Relaxed point defects in Ba2GaSmS5 (Ima2)

Each is one defect in a periodic cell, named by the atoms that it adds and removes. Nearby atoms may have rearranged, and its site needn't be the most stable one. Unless it was free, the lattice is the bulk crystal's, which may come from another functional.

S in place of one Sm atom (Ba16Ga8S41Sm7, charge -2, atomic moments summing to 0.6 μB), relaxed in r2SCAN:
72
Lattice="0 -8.2469 8.102 0 8.2469 8.102 -13.5887 0 0" pbc="T T T"
S -12.688 1.24 2.427
S -7.873 1.343 2.561
Ba -3.369 1.265 2.745
S -5.281 -1.358 2.927
Ba -10.169 -1.018 2.917
S -1.619 -1.425 3.057
Ga -0.055 -0.066 3.998
Ga -6.799 -0.007 3.999
Ba -13.55 -4.071 4.077
Ba -6.814 -4.067 4.069
S -3.45 -3.959 4.119
S -10.831 2.19 4.077
S -9.967 4.014 4.146
Ba -6.65 4.022 4.074
Ba -0.106 4.008 4.116
S -8.105 -1.291 5.237
S -12.246 -1.25 5.223
S -5.297 1.038 5.303
S -1.452 1.085 5.323
Sm -3.402 -1.407 5.418
Ba -3.383 -5.429 6.802
Ba -10.19 -2.771 6.783
Ba -3.395 2.796 6.847
S -12.178 -5.478 6.93
S -8.14 -5.478 6.864
S -1.415 5.371 6.871
S -5.307 -2.733 7.025
S -1.416 -2.732 7.004
S -5.336 5.418 6.971
Ba -10.208 5.462 6.993
S -8.261 2.819 7.065
S -12.098 2.885 7.182
S -10.145 -7.996 8.046
Ba -6.895 0.022 7.994
Ba -13.463 0.078 7.994
Ga -13.583 -4.136 8.121
Ga -6.761 -4.144 8.08
S -3.37 -0.184 8.091
S -3.342 7.984 8.099
Ba -6.761 8.158 8.054
Ga -6.85 4.134 8.161
Ga -13.541 4.2 8.232
S -10.179 0.129 8.252
Sm -10.128 -5.618 9.437
S -5.182 -5.072 9.354
S -1.615 -5.014 9.37
S -8.31 -3.193 9.368
Sm -3.388 -2.708 9.407
Sm -10.139 2.649 9.4
S -5.287 3.136 9.432
S -12.01 -3.29 9.481
S -1.538 3.189 9.457
S -8.283 5.278 9.467
S -12.208 5.497 9.47
Sm -3.441 5.473 9.503
Ba -10.177 -1.294 10.847
Ba -3.401 1.264 10.851
S -5.363 -1.388 10.98
S -1.402 -1.405 10.999
S -12.163 1.37 11.021
S -8.205 1.347 11.077
Ga -6.781 -0.062 12.147
Ga -13.574 -0.03 12.105
S -10.208 3.864 12.109
S -3.394 -3.929 12.164
S -8.292 -1.14 13.391
S -12.039 -1.045 13.381
S -5.242 0.904 13.447
S -1.519 0.961 13.396
Sm -3.378 -1.443 13.53
Sm -10.185 1.426 13.479
Ba -0.033 -0.143 16.038

S in place of one Sm atom (Ba16Ga8S41Sm7, charge -4, atomic moments summing to 0.6 μB), relaxed in r2SCAN:
72
Lattice="0 -8.2469 8.102 0 8.2469 8.102 -13.5887 0 0" pbc="T T T"
S -12.906 1.419 2.34
S -7.93 1.235 2.573
Ba -3.11 1.276 2.809
S -5.305 -1.385 2.869
Ba -10.165 -1.186 2.948
S -1.69 -1.383 3.193
Ba -0.017 -3.964 3.993
Ga -6.784 -0.062 3.986
Ba -6.769 3.896 4.03
S -3.504 -4.076 4.148
S -10.202 4.133 4.177
Ga -12.71 0.723 4.474
S -10.578 1.526 4.664
S -12.292 -1.356 5.228
S -8.04 -1.394 5.239
S -5.244 1.039 5.218
Sm -3.47 -1.539 5.334
S -1.052 1.43 5.422
S -8.012 -5.477 6.597
S -12.531 -5.448 6.623
S -5.605 5.453 6.682
Ba -3.357 -5.479 6.82
Ba -10.161 -2.901 6.808
Ba -3.351 2.81 6.807
S -1.497 -2.659 6.971
S -8.211 2.781 7.037
S -1.482 5.383 6.967
Ba -10.201 5.469 6.962
S -5.33 -2.826 7.102
S -12.007 2.897 7.353
Ba -6.873 -0.017 7.89
Ga -0.052 -4.082 8.038
S -3.505 -0.16 8.004
Ba -13.415 0.039 8.024
S -10.263 -7.885 8.14
Ga -6.8 -4.3 8.095
Ga -6.822 4.139 8.104
S -3.39 7.981 8.129
S -10.17 0.038 8.226
Ga -13.536 4.197 8.267
S -1.678 -4.865 9.345
S -12.022 -3.275 9.346
S -5.154 3.306 9.339
S -5.194 -5.218 9.377
S -8.367 -3.408 9.419
Sm -3.449 -2.675 9.395
Sm -10.037 2.554 9.406
S -8.287 5.246 9.415
S -12.319 5.662 9.423
S -1.506 3.133 9.488
Sm -3.261 5.534 9.604
Sm -10.386 -5.719 10.068
S -1.277 -1.286 10.645
S -7.892 1.308 10.692
Ba -3.481 1.219 10.797
Ba -10.142 -1.318 10.863
S -5.412 -1.474 11.07
S -12.102 1.367 11.102
Ga -0.019 -0.04 12.047
Ba -0.068 -3.994 12.142
S -3.336 -3.88 12.145
Ga -6.802 -0.014 12.139
S -10.156 3.814 12.058
Ba -6.789 4.135 12.068
S -1.655 0.787 13.326
S -12.141 -1.104 13.38
S -8.443 -0.808 13.43
S -5.233 0.891 13.443
Sm -3.529 -1.475 13.585
Sm -10.335 1.452 13.655
Ba -0.063 -0.113 16.025
Ba -6.769 -0.026 16.159

S in place of one Ga atom (Ba16Ga7S41Sm8, charge +3), relaxed in r2SCAN:
72
Lattice="0 -8.2469 8.102 0 8.2469 8.102 -13.5887 0 0" pbc="T T T"
Ba -10.147 -1.19 2.7
Ba -3.445 1.194 2.706
S -5.429 -1.4 2.828
S -8.145 1.398 2.812
S -1.972 -2.175 3.438
S -11.611 2.176 3.438
S -3.254 -3.762 3.939
S -0.002 0 3.896
S -10.329 3.761 3.94
Ga -6.792 0.001 3.963
S -12.162 -0.765 5.17
S -1.431 0.769 5.166
S -8.313 -0.983 5.296
S -5.282 0.995 5.299
Sm -3.562 -1.352 5.584
Sm -10.035 1.353 5.594
Ba -10.241 -2.787 6.729
Ba -3.347 2.793 6.737
S -12.118 -5.456 6.927
S -8.227 -5.483 6.881
Ba -3.347 -5.457 6.851
S -5.429 -2.848 6.873
S -8.173 2.845 6.893
Ba -10.245 5.457 6.857
S -5.363 5.478 6.877
S -1.467 5.461 6.933
S -1.496 -2.82 7.063
S -12.102 2.821 7.051
S -10.268 -8.002 8.082
Ga -13.584 -4.162 8.128
Ga -6.795 -4.177 8.08
S -3.408 -0.193 8.085
Ba -6.797 -0.001 8.108
S -10.193 0.189 8.088
Ga -6.793 4.179 8.082
Ga -0.006 4.159 8.129
S -3.329 8.002 8.089
Ba -0.004 0.002 8.164
Sm -10.06 -5.481 9.261
S -5.229 -5.132 9.35
S -12.055 -3.086 9.335
S -8.312 -3.142 9.339
S -5.28 3.144 9.344
S -1.533 3.081 9.336
Sm -3.526 5.473 9.259
S -1.391 -5.312 9.428
S -8.351 5.147 9.35
S -12.192 5.296 9.432
Sm -3.379 -2.765 9.471
Sm -10.21 2.773 9.466
Ba -10.181 -1.265 10.798
Ba -3.409 1.266 10.792
S -1.458 -1.311 10.948
S -12.133 1.31 10.942
S -5.359 -1.351 10.985
S -8.231 1.35 10.981
Ba -6.661 -4.153 12.118
S -3.378 -3.915 12.117
Ga -6.796 -0.001 12.131
Ga 0.001 0.001 12.091
S -10.208 3.913 12.117
Ba -6.93 4.154 12.114
Ba -0.145 -3.918 12.186
Ba -13.444 3.911 12.181
S -8.319 -1.063 13.389
S -12.084 -1.047 13.356
S -1.506 1.047 13.355
S -5.269 1.057 13.387
Sm -3.407 -1.376 13.475
Sm -10.18 1.371 13.47
Ba 0 0 16.041
Ba -6.797 -0.006 16.181

S in place of one Ga atom (Ba16Ga7S41Sm8, charge +1), relaxed in r2SCAN:
72
Lattice="0 -8.2469 8.102 0 8.2469 8.102 -13.5887 0 0" pbc="T T T"
Ba -10.236 -1.194 2.639
S -7.991 1.419 2.649
S -11.772 1.446 2.685
Ba -3.416 1.217 2.831
S -5.413 -1.417 2.931
S -1.889 -2.022 3.416
S -3.065 -3.694 3.907
Ga -6.828 0.023 3.965
S -10.015 4.007 4.016
S -0.23 0.564 4.264
S -8.475 -0.844 5.212
S -12.341 -0.627 5.16
S -5.355 1.01 5.345
Sm -10.261 1.519 5.285
Sm -3.669 -1.426 5.594
S -1.738 0.571 5.682
S -5.606 -2.986 6.558
Ba -10.261 -2.762 6.712
S -12.172 -5.412 6.817
S -12.254 2.829 6.788
Ba -3.412 2.822 6.82
Ba -10.175 5.421 6.777
S -8.25 -5.463 6.934
Ba -3.355 -5.432 6.868
S -5.376 5.478 6.89
S -8.238 2.747 6.998
S -1.479 5.577 7.128
S -1.548 -2.799 7.159
S -10.152 -8.033 7.982
Ba -6.933 -0.092 8.026
S -10.288 0.243 8.005
Ba -13.446 -8.115 8.114
Ga -0.005 -4.177 8.103
Ga -6.778 -4.142 8.064
Ga -6.804 4.138 8.081
Ga -0.024 4.109 8.068
S -3.409 8.075 8.135
S -3.657 -0.343 8.188
Ba -13.529 -0.008 8.233
S -12.046 -3.086 9.288
S -8.229 -2.965 9.26
S -1.477 2.966 9.321
S -8.326 5.171 9.333
Sm -3.511 5.554 9.302
Sm -10.027 -5.455 9.387
S -1.395 -5.333 9.425
S -5.166 -4.99 9.384
Sm -10.147 2.721 9.418
S -5.25 3.215 9.413
S -12.081 5.074 9.372
Sm -3.26 -2.799 9.617
Ba -10.162 -1.299 10.825
Ba -3.406 1.216 10.795
S -8.155 1.285 10.854
S -1.352 -1.364 11.008
S -12.09 1.282 10.969
S -5.242 -1.443 11.202
Ba -13.373 -4.206 12.027
Ba -6.77 -4.122 12.15
Ga -6.737 0.011 12.121
Ba -13.415 3.905 12.098
S -10.167 3.892 12.103
Ba -6.986 4.078 12.067
S -3.197 -3.979 12.221
Ga -13.55 0 12.16
S -12.062 -1.012 13.442
S -8.277 -0.965 13.392
S -1.512 1.044 13.375
S -5.269 1.164 13.356
Sm -3.347 -1.392 13.528
Sm -10.172 1.342 13.521
Ba -6.814 0.002 16.138

S in place of one Ga atom (Ba16Ga7S41Sm8, charge +2, atomic moments summing to 0.7 μB), loosely relaxed in r2SCAN:
72
Lattice="0 -8.2469 8.102 0 8.2469 8.102 -13.5887 0 0" pbc="T T T"
S -11.879 1.212 2.195
Ba -10.2 -1.277 2.718
S -5.433 -1.401 2.848
Ba -3.43 1.209 2.797
S -8.124 1.378 2.868
S -1.874 -1.993 3.393
S -3.06 -3.645 3.91
Ga -6.797 -0.044 4.021
S -10.14 3.911 4.027
S -0.064 0.55 4.108
Ba -6.739 4.12 4.05
S -12.219 -0.557 5.135
S -8.389 -0.968 5.299
S -5.307 0.969 5.352
Sm -10.086 1.461 5.426
S -1.605 0.743 5.517
Sm -3.552 -1.37 5.631
S -5.509 -2.955 6.617
S -12.27 -5.412 6.74
Ba -10.309 -2.783 6.741
S -12.215 2.81 6.792
Ba -3.421 2.816 6.81
Ba -10.198 5.396 6.787
Ba -3.338 -5.407 6.858
S -5.394 5.505 6.892
S -8.294 -5.454 7.001
S -8.177 2.746 7
S -1.485 5.489 7.038
S -1.497 -2.765 7.152
S -10.263 0.225 8.035
Ba -6.767 -8.193 8.107
S -10.24 -7.976 8.113
Ga -13.585 -4.186 8.125
Ga -6.775 -4.116 8.054
Ba -6.86 -0.11 8.089
Ga -0.002 4.077 8.063
Ga -6.779 4.165 8.105
S -3.37 8.066 8.095
S -3.556 -0.293 8.181
Ba -13.559 0.029 8.205
S -12.023 -3.151 9.342
S -8.216 -2.955 9.295
S -1.481 2.965 9.312
S -8.339 5.158 9.331
Sm -3.499 5.558 9.287
S -1.448 -5.265 9.442
S -5.218 -5.057 9.37
Sm -10.14 2.721 9.442
S -5.232 3.241 9.423
S -12.075 5.076 9.364
Sm -9.976 -5.396 9.465
Sm -3.29 -2.8 9.59
Ba -10.164 -1.291 10.849
Ba -3.431 1.232 10.799
S -8.15 1.298 10.852
S -1.367 -1.391 10.996
S -12.092 1.277 10.972
S -5.302 -1.397 11.178
Ba -13.479 -4.148 12.109
Ga -13.568 -0.012 12.131
Ba -13.44 3.913 12.05
S -10.166 3.887 12.116
Ba -6.962 4.098 12.1
S -3.3 -3.964 12.192
Ga -6.776 0.045 12.171
S -1.552 1.027 13.327
S -12.077 -1.012 13.438
S -5.293 1.192 13.387
Sm -3.384 -1.398 13.493
S -8.339 -0.89 13.476
Sm -10.247 1.407 13.542
Ba -0.031 0.049 16.059

Ba in place of one S atom (Ba17Ga8S39Sm8, charge +2), loosely relaxed in r2SCAN:
72
Lattice="0 -8.2469 8.102 0 8.2469 8.102 -13.5887 0 0" pbc="T T T"
S -5.533 -1.363 2.655
Ba -3.491 1.293 2.691
Ba -10.057 -1.394 2.813
S -1.619 -1.437 2.917
S -8.248 1.153 3.483
Ga -13.586 0.242 3.572
S -10.343 3.636 3.784
S -3.602 -3.925 4.08
Ga -6.697 -0.288 4.233
Ba -6.663 4.232 4.212
Ba -0.319 4.17 4.309
S -11.97 -0.696 5.104
S -1.488 1.055 5.192
Sm -3.271 -1.364 5.339
S -5.154 0.795 5.38
S -8.11 -1.422 5.513
Sm -10.063 1.261 5.683
S -1.276 -2.684 6.519
S -8.139 -5.289 6.714
S -8.067 2.776 6.742
Ba -10.207 5.288 6.718
S -12.418 -5.44 6.755
Ba -3.465 -5.398 6.815
Ba -10.394 -2.827 6.812
Ba -3.383 2.726 6.837
S -1.504 5.358 6.912
S -12.132 2.793 6.974
S -5.316 5.35 6.981
S -5.038 -2.697 7.269
Ga -6.719 -3.952 7.912
Ga -0.149 -3.932 7.884
Ba -13.574 0.052 7.953
Ba -6.702 7.998 7.951
Ga -6.786 4.019 8.099
Ga -0.002 4.119 8.122
Ba -0.284 7.935 8.06
S -3.438 7.974 8.075
S -3.18 -0.204 8.186
Ba -6.749 0.008 8.185
S -10.125 0.233 8.205
S -10.038 -7.717 8.321
S -1.577 -4.963 9.327
S -8.187 -2.869 9.258
S -12.398 -2.797 9.262
S -8.394 5.006 9.276
S -12.106 5.294 9.289
S -5.911 -5.546 9.368
S -5.343 2.94 9.38
S -1.515 3.126 9.405
Sm -8.72 -5.575 9.497
Sm -10.288 2.731 9.548
Sm -3.483 5.429 9.548
Sm -3.338 -2.559 9.606
Ba -12.048 -5.88 9.754
Ba -10.287 -1.363 10.866
Ba -3.364 1.316 10.926
S -5.376 -1.313 11.028
S -12.226 1.304 10.987
S -8.341 1.344 11.104
S -1.482 -1.388 11.253
Ba -0.024 4.168 12.033
S -3.53 -3.956 12.104
S -10.318 3.904 12.121
Ba -6.845 4.087 12.05
Ga -6.854 0.012 12.165
Ga -0.019 0.043 12.25
S -8.344 -1.1 13.412
Sm -3.442 -1.374 13.527
S -12.047 -0.932 13.538
S -5.306 0.957 13.454
S -1.585 0.986 13.518
Sm -10.258 1.474 13.546

Ba in place of one S atom (Ba17Ga8S39Sm8, charge +4), relaxed in r2SCAN:
72
Lattice="0 -8.2469 8.102 0 8.2469 8.102 -13.5887 0 0" pbc="T T T"
Ba -9.873 -1.394 2.675
Ba -3.355 1.308 2.725
Ba -12.857 1.572 2.708
S -1.288 -1.215 2.752
S -5.366 -1.402 2.892
S -8.102 1.303 2.958
S -3.325 -3.871 4.046
S -10.67 3.427 4.003
Ga -6.716 -0.059 4.105
Ba -6.533 4.06 4.075
Ga -0.443 -0.864 4.831
S -11.829 -0.619 4.834
S -1.34 1.144 5.236
S -5.182 0.984 5.301
Sm -3.596 -1.414 5.448
S -8.193 -1.104 5.407
Sm -9.908 1.273 5.666
S -12.597 -5.505 6.435
S -0.988 -2.42 6.486
Ba -3.307 -5.403 6.747
Ba -10.341 -2.772 6.717
S -7.958 2.78 6.684
Ba -10.17 5.258 6.688
Ba -3.375 2.769 6.837
S -8.284 -5.46 6.983
S -5.303 -2.808 7.012
S -1.513 5.357 6.977
S -5.369 5.491 6.998
S -12.026 2.731 7.092
Ga -13.467 -4.098 7.893
Ba -6.597 -8.208 8.132
Ga -6.773 -4.144 8.077
S -3.404 -0.3 8.088
Ga -6.719 4.047 8.067
Ga -13.521 4.111 8.098
S -3.365 8.016 8.132
Ba -6.749 0.001 8.186
S -10.183 0.175 8.161
Ba -0.018 0.243 8.197
S -10.809 -7.609 8.594
S -5.261 -5.184 9.339
S -1.518 -4.832 9.26
S -1.464 3.036 9.335
S -8.328 4.965 9.252
S -12.022 5.246 9.298
S -11.922 -3.481 9.372
S -8.142 -2.963 9.401
S -5.232 3.093 9.389
Sm -9.665 -5.34 9.533
Sm -10.233 2.743 9.527
Sm -3.382 5.466 9.516
Sm -3.548 -2.685 9.586
S -1.273 -1.282 10.665
Ba -10.202 -1.288 10.84
Ba -3.418 1.263 10.837
S -8.22 1.316 10.939
S -12.131 1.339 11.046
S -5.395 -1.326 11.175
Ba -13.578 4.076 11.893
Ga -0.039 -0.015 12.073
S -10.162 3.917 12.128
Ba -6.768 4.035 12.135
S -3.356 -3.864 12.171
Ga -6.887 0.065 12.257
Ba -0.204 -3.622 12.353
S -1.67 0.796 13.341
S -12.095 -1.076 13.364
S -5.326 1.102 13.468
Sm -10.327 1.506 13.5
Sm -3.573 -1.368 13.597
S -8.453 -0.835 13.582
Ba -0.169 -0.256 15.849

Ba in place of one S atom (Ba17Ga8S39Sm8, charge +3, atomic moments summing to 0.6 μB), loosely relaxed in r2SCAN:
72
Lattice="0 -8.2469 8.102 0 8.2469 8.102 -13.5887 0 0" pbc="T T T"
Ba -12.779 1.597 2.606
Ba -9.905 -1.4 2.719
S -1.311 -1.11 2.654
Ba -3.382 1.303 2.749
S -5.384 -1.472 2.905
S -8.076 1.253 2.974
S -3.236 -3.91 4.043
S -10.583 3.438 4.037
Ga -6.698 -0.115 4.131
Ba -6.553 4.071 4.067
S -11.95 -0.591 4.822
Ga -0.657 -0.613 4.82
S -1.15 1.611 5.051
S -5.143 0.914 5.318
Sm -3.524 -1.516 5.435
S -8.215 -1.129 5.432
Sm -9.952 1.258 5.679
S -12.807 -5.638 6.486
Ba -10.445 -2.742 6.735
S -0.938 -2.517 6.675
S -7.938 2.722 6.704
Ba -10.109 5.288 6.714
Ba -3.192 -5.444 6.759
Ba -3.374 2.777 6.819
S -8.294 -5.411 6.977
S -5.271 -2.857 6.992
S -1.553 5.352 7.004
S -5.505 5.482 6.961
S -11.958 2.796 7.153
Ga -13.546 -4.13 7.976
S -3.373 -0.272 8.042
Ba -6.645 -8.177 8.117
Ga -6.76 -4.14 8.08
Ba -6.704 -0.055 8.136
Ba -0.023 0.299 8.079
Ga -6.741 3.997 8.118
Ga -13.518 4.143 8.119
S -3.441 8.027 8.116
S -10.269 0.147 8.161
S -10.664 -7.644 8.463
S -5.264 -5.195 9.341
S -8.349 4.923 9.311
S -12.041 5.33 9.298
S -1.531 -4.923 9.411
S -11.87 -3.649 9.396
S -8.134 -2.953 9.409
S -1.43 3.055 9.367
S -5.172 3.151 9.414
Sm -9.592 -5.352 9.544
Sm -3.351 5.497 9.519
Sm -3.455 -2.686 9.563
Sm -10.239 2.72 9.589
S -1.106 -1.327 10.497
S -8.1 1.299 10.709
Ba -10.234 -1.287 10.836
Ba -3.383 1.24 10.806
S -5.377 -1.311 11.147
S -12.136 1.378 11.141
Ga -0.039 -0.072 12.027
Ba -13.55 4.221 11.952
S -3.396 -3.791 12.174
Ga -6.884 0.121 12.18
S -10.18 3.879 12.203
Ba -6.78 3.997 12.164
Ba -0.215 -3.639 12.372
S -1.723 0.632 13.297
S -12.106 -1.111 13.377
S -5.345 1.15 13.443
S -8.474 -0.765 13.502
Sm -3.684 -1.381 13.626
Sm -10.471 1.473 13.676
Ba -0.197 -0.288 15.848

Ba in place of one S atom (Ba17Ga8S39Sm8, charge +1, atomic moments summing to 0.5 μB), relaxed in r2SCAN:
72
Lattice="0 -8.2469 8.102 0 8.2469 8.102 -13.5887 0 0" pbc="T T T"
S -5.529 -1.344 2.673
Ba -3.479 1.303 2.69
Ba -10.097 -1.378 2.842
S -1.614 -1.397 2.904
S -8.315 1.162 3.497
Ga -13.465 0.22 3.594
S -10.433 3.662 3.879
S -3.601 -3.916 4.072
Ga -6.73 -0.251 4.227
Ba -6.681 4.218 4.17
Ba -0.276 4.166 4.286
S -11.986 -0.793 5.214
S -1.445 1.083 5.156
Sm -3.287 -1.347 5.311
S -5.165 0.821 5.369
S -8.101 -1.435 5.512
Sm -10.103 1.272 5.689
S -1.38 -2.71 6.58
S -12.504 -5.461 6.697
S -8.035 -5.349 6.681
S -8.069 2.788 6.722
Ba -10.216 5.313 6.741
Ba -3.469 -5.403 6.818
Ba -3.368 2.738 6.819
Ba -10.326 -2.882 6.892
S -1.479 5.37 6.885
S -12.131 2.79 7.039
S -5.308 5.346 6.989
S -5.047 -2.703 7.242
Ga -0.146 -3.928 7.888
Ba -6.696 8.002 7.943
Ga -6.696 -3.972 7.954
Ba -13.585 0.049 7.95
Ga -6.8 4.02 8.094
Ga -0.013 4.132 8.136
S -3.431 7.975 8.073
Ba -0.271 7.957 8.065
S -3.197 -0.177 8.165
Ba -6.755 -0.001 8.176
S -10.097 0.247 8.219
S -10.037 -7.811 8.254
S -12.432 -2.735 9.24
S -1.55 -4.986 9.339
S -8.136 -2.868 9.294
S -8.401 5.004 9.297
S -12.125 5.309 9.312
Sm -8.749 -5.625 9.432
S -5.871 -5.557 9.379
S -5.35 2.942 9.372
S -1.548 3.172 9.414
Sm -3.487 5.447 9.54
Sm -3.315 -2.562 9.561
Sm -10.303 2.721 9.587
Ba -11.977 -5.812 9.701
Ba -10.28 -1.369 10.873
S -12.3 1.313 10.912
Ba -3.367 1.319 10.912
S -5.348 -1.31 11.002
S -8.343 1.338 11.133
S -1.482 -1.389 11.232
Ba -6.85 4.102 12.045
S -3.523 -3.947 12.089
Ba -0.038 4.215 12.052
Ga -6.846 -0.009 12.151
Ga -0.025 0.054 12.233
S -10.328 3.905 12.154
S -8.283 -1.192 13.387
S -5.288 0.93 13.44
Sm -3.44 -1.386 13.507
S -12.046 -0.906 13.519
S -1.613 0.953 13.509
Sm -10.252 1.5 13.632

Ba in place of one Sm atom (Ba17Ga8S40Sm7, charge -1), loosely relaxed in r2SCAN:
72
Lattice="0 -8.2469 8.102 0 8.2469 8.102 -13.5887 0 0" pbc="T T T"
Ba -10.189 -1.263 2.731
S -12.268 1.314 2.728
S -8.116 1.313 2.73
Ba -3.4 1.294 2.737
S -5.302 -1.346 2.879
S -1.491 -1.347 2.874
Ba -0.006 -4.094 4.049
Ga -6.777 -0.02 3.988
Ga -0.016 -0.021 3.985
Ba -6.788 -4.095 4.05
S -3.397 -3.895 4.065
S -12.22 -1.253 5.215
S -8.165 -1.251 5.217
S -5.303 1.01 5.312
S -1.492 1.008 5.309
Ba -10.196 1.296 5.328
Sm -3.397 -1.387 5.384
Ba -3.395 -5.406 6.793
Ba -10.194 -2.819 6.782
Ba -3.395 2.83 6.791
Ba -10.194 5.384 6.782
S -12.176 -5.465 6.926
S -8.207 -5.467 6.925
S -5.348 5.478 6.933
S -1.447 5.476 6.929
S -1.48 -2.751 6.988
S -5.317 -2.749 6.986
S -12.215 2.806 7.019
S -8.166 2.803 7.012
S -10.19 -8.006 8.049
Ga -6.779 -4.117 8.065
Ga -0.018 -4.118 8.067
S -3.397 -0.198 8.084
Ba -13.574 -0.017 8.099
Ba -6.81 -0.017 8.098
Ga -6.773 4.153 8.116
Ga -0.022 4.155 8.119
S -3.399 8.036 8.078
S -10.192 0.155 8.206
S -12.092 -3.099 9.339
S -8.293 -3.099 9.338
Sm -10.189 -5.482 9.438
S -5.255 -5.095 9.369
S -1.54 -5.099 9.37
Sm -3.399 -2.722 9.442
S -5.248 3.155 9.393
S -1.548 3.156 9.394
S -12.094 5.198 9.38
S -8.292 5.19 9.38
Sm -3.4 5.517 9.444
Sm -10.191 2.714 9.462
Ba -10.191 -1.291 10.871
Ba -3.398 1.287 10.852
S -5.374 -1.353 10.989
S -1.418 -1.357 10.987
S -12.179 1.377 11.016
S -8.209 1.374 11.019
S -10.192 -4.242 12.016
Ba -13.587 -4.125 12.137
Ba -6.799 -4.122 12.138
S -3.398 -3.891 12.141
Ga -6.792 0.004 12.135
Ga -0.004 0.005 12.134
S -10.193 3.877 12.117
S -12.08 -1.004 13.425
S -8.302 -1.009 13.425
S -5.268 1 13.42
S -1.529 0.997 13.42
Sm -3.395 -1.38 13.514
Sm -10.195 1.393 13.495
Ba -6.791 -0.012 16.18
Ba -0.006 -0.012 16.181

Sm in place of one S atom (Ba16Ga8S39Sm9, charge +1), relaxed in r2SCAN:
72
Lattice="0 -8.2469 8.102 0 8.2469 8.102 -13.5887 0 0" pbc="T T T"
Ba -10.122 -1.332 2.783
Ba -3.283 1.206 2.805
S -5.387 -1.445 2.852
S -1.512 -1.436 2.959
S -8.063 1.243 2.999
Ga -13.458 0.281 3.643
S -10.693 3.278 3.702
Ba -0.03 -4.032 3.981
Ba -6.785 -4.155 4.085
S -3.385 -3.975 4.093
Ga -6.693 -0.127 4.114
Ba -6.491 4.106 4.079
Ba -0.238 4.287 4.316
S -12.026 -0.826 5.183
S -5.185 0.918 5.329
S -1.414 1.004 5.285
Sm -3.421 -1.428 5.387
S -8.246 -1.11 5.387
Sm -10.051 1.208 5.62
S -8.41 -5.387 6.56
S -8.088 2.824 6.654
Ba -10.198 5.304 6.74
S -12.472 -5.452 6.751
Ba -10.289 -2.822 6.783
Ba -3.377 2.743 6.842
Ba -3.323 -5.416 6.861
S -5.399 5.433 6.947
S -5.366 -2.869 6.954
S -12.096 2.776 7.02
S -1.555 5.344 7.03
S -1.589 -2.657 7.093
Ga -0.094 -3.988 7.962
Ba -0.252 7.898 8.04
S -3.484 -0.175 8.12
Ba -0.033 0.06 8.053
Ga -13.586 4.076 8.134
Ga -6.808 4.053 8.073
S -3.455 7.974 8.13
Ba -6.656 8.158 8.103
Ba -6.765 -0.07 8.152
S -10.186 0.236 8.183
Ga -6.61 -4.341 8.267
S -10.503 -7.752 8.365
Sm -9.026 -5.397 9.19
S -12.163 -3.059 9.303
S -8.385 5.054 9.295
S -12.115 5.264 9.304
S -1.211 -5.339 9.42
S -8.115 -2.819 9.398
S -1.471 3.016 9.414
S -5.32 3.065 9.389
S -4.839 -4.97 9.547
Sm -3.439 -2.581 9.502
Sm -3.396 5.427 9.543
Sm -10.295 2.764 9.562
Sm -12.103 -5.951 9.71
Ba -10.23 -1.309 10.856
S -1.414 -1.334 10.915
Ba -3.428 1.303 10.911
S -8.281 1.352 10.995
S -12.203 1.329 11.066
S -5.363 -1.286 11.165
S -10.343 3.953 12.081
S -3.345 -3.851 12.222
Ga -0.046 -0.045 12.16
Ga -6.874 0.076 12.235
S -12.167 -1.176 13.424
S -8.425 -0.928 13.51
S -1.606 0.842 13.472
S -5.344 1.081 13.519
Sm -10.336 1.466 13.489
Sm -3.493 -1.38 13.56

Sm in place of one S atom (Ba16Ga8S39Sm9, charge +3), loosely relaxed in r2SCAN:
72
Lattice="0 -8.2469 8.102 0 8.2469 8.102 -13.5887 0 0" pbc="T T T"
Ba -3.48 1.309 2.684
Ba -10.102 -1.386 2.834
S -5.416 -1.399 2.791
S -1.53 -1.363 2.897
S -8.227 1.13 3.452
Ga -13.473 0.332 3.592
S -10.624 3.348 3.585
Ba -0.04 -4.003 3.969
S -3.427 -3.919 4.101
Ba -6.547 4.174 4.17
Ga -6.681 -0.264 4.261
Ba -0.298 4.191 4.299
S -12.051 -0.806 5.158
S -1.456 1.06 5.176
Sm -3.286 -1.336 5.252
S -5.147 0.862 5.368
S -8.15 -1.351 5.534
Sm -10.078 1.176 5.672
S -8.115 2.807 6.707
Ba -10.209 5.27 6.713
S -12.412 -5.448 6.774
S -8.174 -5.349 6.751
Ba -10.356 -2.853 6.831
Ba -3.359 2.763 6.814
Ba -3.452 -5.43 6.867
S -12.119 2.786 6.939
S -5.314 5.353 6.926
S -1.51 5.361 6.931
S -1.581 -2.631 7
S -5.118 -2.723 7.165
Ga -6.732 -3.984 7.932
Ga -0.138 -3.987 7.88
Ba -0.023 0.095 8.02
Ba -0.276 7.925 8.037
Ba -6.648 7.97 8.001
Ga -6.799 4.043 8.069
Ga -13.571 4.104 8.104
S -3.453 7.953 8.073
S -3.315 -0.094 8.164
Ba -6.723 0.025 8.192
S -10.175 0.221 8.213
S -10.369 -7.579 8.471
S -5.895 -5.578 9.347
S -1.329 -5.293 9.338
S -12.305 -3.012 9.307
S -8.171 -2.899 9.322
S -8.368 5.09 9.259
S -12.082 5.262 9.283
S -5.331 3.026 9.381
S -1.471 3.099 9.401
Sm -8.761 -5.583 9.507
Sm -3.306 -2.464 9.459
Sm -10.275 2.762 9.539
Sm -3.412 5.44 9.517
Sm -12.145 -5.853 9.667
Ba -10.28 -1.334 10.85
Ba -3.383 1.357 10.929
S -5.366 -1.309 11.051
S -1.424 -1.344 11.12
S -12.185 1.364 11.051
S -8.318 1.359 11.063
S -3.455 -3.916 11.998
S -10.283 3.922 12.124
Ba -6.805 4.094 12.088
Ga -6.852 0.026 12.173
Ga -0.011 0.047 12.231
Sm -3.443 -1.371 13.482
S -12.051 -0.972 13.502
S -8.392 -1.007 13.451
S -1.591 0.949 13.507
S -5.312 0.99 13.461
Sm -10.255 1.486 13.466
